Relaxed structures: Zn0.375Cd0.625Se/Cd0.1875Mg0.8125S0.4375Se0.5625 on InP(001)

Each layer is strained to the substrate's lattice, and an alloy is one quasirandom cell.

Bulk Cd0.1875Mg0.8125S0.4375Se0.5625, strained in its (001) plane (3 Cd, 13 Mg, 7 S and 9 Se atoms), relaxed in r2SCAN+rVV10:
32
Lattice="8.3226 0 0 0 8.3226 0 0 0 11.5603" pbc="T T T"
Cd 8.313 4.114 0.683
Mg 4.161 4.176 0.741
Mg 4.1 -0.001 0.816
Mg 0.06 0.06 0.757
S 2.063 0.039 2.204
Se 6.259 0.021 2.195
Se 6.206 4.146 2.282
Se 2.107 4.162 2.271
Mg 2.023 6.351 3.632
Mg 2.083 2.016 3.692
Mg 6.238 2.043 3.748
Mg 6.299 6.282 3.682
S 0.012 1.987 5.031
S 0.009 6.341 5.029
S 4.149 2.037 5.077
Se 4.152 6.286 5.076
Mg 4.163 4.098 6.41
Cd 8.309 4.164 6.369
Mg -0.001 0.001 6.484
Mg 4.175 0.062 6.55
S 2.069 8.278 7.838
S 6.266 0.005 7.883
Se 2.113 4.178 7.908
Se 6.201 4.121 7.955
Mg 2.086 6.309 9.305
Mg 6.236 6.309 9.306
Cd 2.039 1.992 9.377
Mg 6.301 1.968 9.367
S 8.273 1.993 10.823
Se 0.005 6.325 10.781
Se 4.154 6.279 10.823
Se 4.215 2.053 10.87

A superlattice of the two layers (19 Cd, 20 Mg, 11 S, 37 Se and 9 Zn atoms), relaxed in r2SCAN:
96
Lattice="8.3226 0 0 0 8.3226 0 0 0 35.3812" pbc="T T T"
Zn 0.015 0.077 0.712
Cd 0.021 4.133 0.712
Cd 4.161 0.094 0.82
Cd 4.143 4.067 0.764
Se 1.943 0.137 2.244
Se 6.391 0.132 2.226
Se 6.26 4.043 2.334
Se 2.065 4.044 2.37
Cd 2.031 6.292 3.74
Cd 6.293 6.284 3.723
Zn 2.027 2.049 3.795
Zn 6.299 2.052 3.77
Se 4.168 1.959 5.077
Se 8.318 2.084 5.231
Se 4.166 6.343 5.259
Se 8.318 6.237 5.394
Zn 4.162 0.034 6.625
Zn 8.319 0.033 6.649
Cd 4.16 4.1 6.654
Zn 8.319 4.126 6.671
Se 2.081 0.017 7.981
Se 6.238 0.017 7.983
Se 1.961 4.16 8.124
Se 6.357 4.161 8.127
Cd 2.023 2.037 9.674
Cd 6.294 2.036 9.671
Cd 2.025 6.302 9.681
Cd 6.292 6.303 9.68
Se 4.16 2.086 11.19
Se 4.16 6.239 11.236
Se 8.318 1.957 11.351
Se 8.318 6.375 11.399
Cd 4.16 0.025 12.818
Cd 4.17 4.136 12.831
Cd 8.311 4.142 12.833
Zn 8.316 0.034 12.872
Se 1.987 0.099 14.322
Se 6.328 0.101 14.332
Se 2.083 4.058 14.43
Se 6.237 4.068 14.461
Zn 2.081 2.051 15.834
Zn 6.236 2.045 15.852
Cd 2.072 6.269 15.855
Cd 6.247 6.289 15.891
Se 0.009 2 17.204
Se 4.148 2.037 17.227
Se 0.014 6.303 17.477
Se 4.145 6.252 17.475
Mg 4.154 4.086 18.812
Mg 4.088 0.049 18.878
Mg 0.071 0.075 18.907
Cd 0.005 4.062 18.852
S 2.086 0.043 20.317
Se 6.235 0.049 20.283
Se 2.144 4.108 20.403
Se 6.178 4.108 20.387
Mg 2.042 6.327 21.709
Mg 6.285 6.276 21.74
Mg 2.097 1.982 21.834
Mg 6.228 2.034 21.876
S 0.009 1.973 23.148
S 0.005 6.344 23.093
S 4.154 2.024 23.211
Se 4.161 6.285 23.173
Mg 4.172 4.098 24.511
Cd 8.312 4.174 24.459
Mg 8.314 8.306 24.599
Mg 4.174 0.05 24.667
S 2.068 8.28 25.94
S 6.259 0.018 25.996
Se 2.12 4.193 26.005
Se 6.205 4.138 26.059
Mg 2.1 6.324 27.407
Mg 6.22 6.328 27.41
Cd 2.052 2.005 27.477
Mg 6.296 1.988 27.476
S 8.273 1.992 28.915
Se 0.004 6.34 28.855
Se 4.153 6.278 28.935
Se 4.218 2.052 28.999
Cd 8.31 4.13 30.309
Mg 0.054 0.058 30.404
Mg 4.163 4.186 30.422
Mg 4.102 8.306 30.5
S 2.045 0.011 31.852
Se 6.274 0 31.862
Se 2.084 4.17 31.923
Se 6.23 4.174 31.943
Mg 2.06 2 33.301
Mg 1.978 6.343 33.301
Mg 6.262 2.052 33.37
Mg 6.344 6.285 33.384
S 4.143 2.061 34.589
S 0.019 1.972 34.689
Se 4.14 6.262 34.684
S 0.024 6.385 34.806
